Relaxed surfaces of NbZn2Ga (P42/mmc)

Miller indices refer to the conventional cell with roughly a = 3.9 Å, c = 7.8 Å. A slab's termination, or an adsorbate's site, needn't be the most stable one. Unless it was free, the lattice is the bulk crystal's, which may come from another functional.

A (112) slab (10 Ga, 10 Nb and 20 Zn atoms), relaxed in r2SCAN:
40
Lattice="5.5572 0 0 0 9.5363 0 0 0 23.8122" pbc="T T F"
Zn 1.356 2.346 7.219
Ga 4.192 2.342 7.195
Zn 2.72 4.754 7.213
Zn 1.422 7.114 7.219
Ga 4.144 7.11 7.195
Zn 0.059 9.522 7.213
Nb 5.511 4.744 7.535
Nb 2.825 9.512 7.535
Ga 1.386 0.735 9.622
Zn 4.213 0.755 9.629
Zn 5.54 3.086 9.624
Ga 1.393 5.503 9.622
Zn 4.123 5.524 9.629
Zn 2.796 7.854 9.624
Nb 2.769 3.116 9.677
Nb 0.01 7.885 9.677
Nb 0.021 1.485 11.906
Zn 2.792 1.485 11.906
Zn 1.389 3.869 11.906
Ga 4.168 3.869 11.906
Nb 2.758 6.253 11.906
Zn 5.544 6.253 11.906
Zn 1.389 8.637 11.906
Ga 4.168 8.637 11.906
Nb 0.01 4.622 14.135
Nb 2.769 9.39 14.135
Ga 1.386 2.236 14.191
Zn 4.213 2.215 14.184
Zn 2.796 4.653 14.188
Ga 1.393 7.004 14.191
Zn 4.123 6.983 14.184
Zn 5.54 9.421 14.188
Nb 2.825 2.994 16.277
Nb 5.511 7.762 16.277
Zn 1.356 0.624 16.593
Ga 4.192 0.628 16.617
Zn 0.059 2.984 16.6
Zn 1.422 5.393 16.593
Ga 4.144 5.396 16.617
Zn 2.72 7.752 16.6

A (113) slab (24 Ga, 24 Nb and 48 Zn atoms), relaxed in r2SCAN:
96
Lattice="5.5572 0 0 0 22.7635 0 0 0 26.1316" pbc="T T F"
Zn 2.795 1.481 7.439
Nb 0.024 1.408 7.573
Ga 1.382 3.758 7.763
Zn 4.145 3.764 7.776
Zn 1.347 15.245 7.892
Ga 4.199 15.306 7.936
Zn 2.742 17.574 8.081
Zn 5.483 6.097 8.188
Nb 2.724 5.997 8.544
Nb 5.555 17.457 8.459
Ga 1.36 8.371 8.649
Zn 1.446 19.789 8.61
Ga 4.164 19.798 8.585
Zn 4.187 8.364 8.671
Zn 2.835 10.703 9.107
Zn 0.065 21.974 9.091
Nb 2.823 22.126 9.302
Nb 0.028 10.639 9.454
Ga 1.363 12.941 9.544
Zn 4.158 12.967 9.452
Zn 1.408 1.686 9.784
Ga 4.202 1.663 9.784
Nb 2.752 15.33 10.202
Zn 5.532 15.302 10.243
Zn 2.763 3.954 10.26
Nb 5.547 4.002 10.303
Zn 1.337 6.347 10.74
Ga 4.172 6.324 10.729
Ga 1.404 17.7 10.657
Zn 4.131 17.719 10.656
Zn 2.804 20.029 11.086
Zn 0.005 8.617 11.192
Nb 2.776 8.64 11.226
Nb 0.017 20.019 11.172
Ga 1.394 22.347 11.601
Zn 4.211 22.346 11.615
Zn 1.41 10.978 11.673
Ga 4.149 10.971 11.657
Zn 2.76 13.273 12.019
Zn 0.025 1.942 12.148
Nb 2.807 1.913 12.138
Nb 5.541 13.282 12.119
Ga 1.397 4.273 12.632
Zn 4.174 4.265 12.637
Zn 1.375 15.618 12.562
Ga 4.15 15.619 12.559
Nb 2.759 17.969 13.013
Zn 5.544 17.962 13.026
Zn 2.765 6.611 13.105
Nb 5.538 6.605 13.118
Zn 1.395 20.309 13.494
Ga 4.175 20.301 13.5
Ga 1.371 8.955 13.573
Zn 4.154 8.956 13.569
Nb 2.762 11.292 14.012
Zn 2.804 22.631 13.983
Nb 0.028 22.661 13.993
Zn 5.538 11.3 14.113
Zn 1.432 2.228 14.516
Ga 4.173 2.227 14.531
Ga 1.371 13.603 14.475
Zn 4.188 13.596 14.459
Nb 5.555 15.934 14.906
Zn 2.784 15.956 14.94
Zn 0.025 4.545 15.046
Nb 2.796 4.555 14.96
Ga 1.393 18.249 15.402
Zn 4.115 18.227 15.391
Zn 1.353 6.854 15.476
Ga 4.183 6.874 15.474
Nb 2.769 20.572 15.828
Nb 5.531 9.243 15.929
Zn 2.754 9.271 15.889
Zn 5.541 20.619 15.872
Ga 1.423 0.147 16.348
Zn 4.186 0.125 16.348
Ga 4.142 11.632 16.588
Zn 1.379 11.607 16.679
Nb 2.807 13.935 16.677
Nb 0.045 2.448 16.829
Zn 2.843 2.6 17.041
Zn 0.057 13.871 17.024
Ga 1.385 4.776 17.547
Zn 4.224 4.785 17.522
Zn 1.408 16.209 17.461
Ga 4.138 16.202 17.483
Nb 5.503 18.577 17.588
Nb 2.776 7.117 17.672
Zn 2.705 18.476 17.944
Zn 5.521 7 18.05
Ga 1.42 9.268 18.196
Zn 4.125 9.329 18.239
Zn 1.366 20.809 18.355
Ga 4.16 20.816 18.368
Nb 2.802 0.402 18.559
Zn 0.017 0.329 18.692

A (100) slab (6 Ga, 6 Nb and 12 Zn atoms), relaxed in r2SCAN with the first 8 atoms held:
24
Lattice="3.9295 0 0 0 7.7498 0 0 0 24.6038" pbc="T T F"
Ga 1.965 0 11.32
Nb 0 1.937 11.32
Zn 1.965 3.875 11.32
Nb 0 5.812 11.32
Zn 0 0 13.284
Zn 1.965 1.937 13.284
Ga 0 3.875 13.284
Zn 1.965 5.812 13.284
Ga 1.965 0 7.2
Zn 1.965 3.875 7.242
Nb 0 1.895 7.51
Nb 0 5.855 7.51
Zn 1.965 1.925 9.344
Ga 0 3.875 9.317
Zn 1.965 5.825 9.344
Zn 0 0 9.36
Zn 1.965 3.875 15.172
Ga 1.965 0 15.303
Nb 0 1.935 15.251
Nb 0 5.815 15.251
Zn 0 0 17.139
Zn 1.965 2.195 17.213
Zn 1.965 5.555 17.213
Ga 0 3.875 17.314

A (111) slab (16 Ga, 16 Nb and 32 Zn atoms), relaxed in r2SCAN:
64
Lattice="5.5572 0 0 0 16.4657 0 0 0 25.2423" pbc="T T F"
Zn 2.799 1.557 7.347
Nb 0.02 1.736 7.525
Ga 1.341 15.876 7.953
Zn 4.192 15.881 7.967
Zn 1.411 7.64 8.106
Ga 4.235 7.628 8.172
Zn 2.767 5.47 8.48
Zn 5.481 13.654 8.506
Nb 0.018 5.429 8.848
Nb 2.724 13.754 8.889
Ga 1.37 11.406 9.143
Zn 1.479 3.195 9.182
Ga 4.142 3.185 9.23
Zn 4.16 11.424 9.168
Zn 2.787 9.213 9.637
Zn 0.014 0.868 10.029
Nb 0.014 9.12 10.016
Nb 2.793 0.875 10.102
Ga 1.417 6.83 10.661
Zn 4.174 6.823 10.682
Zn 1.337 15.084 10.689
Ga 4.17 15.059 10.693
Zn 0.016 4.501 11.335
Nb 2.799 4.526 11.282
Zn 2.738 12.759 11.34
Nb 5.531 12.801 11.354
Zn 1.388 10.503 11.883
Ga 4.135 10.49 11.873
Ga 1.396 2.246 11.964
Zn 4.193 2.251 11.963
Nb 2.767 8.188 12.573
Zn 5.549 8.202 12.586
Zn 2.771 16.393 12.656
Nb 5.546 16.407 12.669
Zn 1.414 5.878 13.28
Ga 4.175 5.883 13.278
Ga 1.357 14.105 13.369
Zn 4.167 14.092 13.359
Zn 2.794 3.629 13.908
Nb 2.753 11.793 13.888
Zn 5.517 11.835 13.903
Nb 0.02 3.603 13.96
Ga 1.391 9.535 14.549
Zn 1.395 1.306 14.56
Ga 4.196 1.299 14.581
Zn 4.115 9.511 14.554
Nb 0.014 7.254 15.141
Zn 2.793 7.262 15.213
Nb 2.793 15.475 15.226
Zn 0.009 15.382 15.605
Ga 1.364 4.944 16.012
Zn 4.258 4.934 16.06
Zn 1.382 13.171 16.074
Ga 4.148 13.189 16.1
Nb 2.796 2.7 16.395
Nb 5.503 10.841 16.353
Zn 2.702 10.941 16.736
Zn 5.546 2.659 16.762
Ga 1.456 0.502 17.07
Zn 4.189 0.489 17.136
Zn 1.414 8.714 17.275
Ga 4.119 8.719 17.29
Nb 2.798 6.393 17.717
Zn 0.02 6.573 17.895
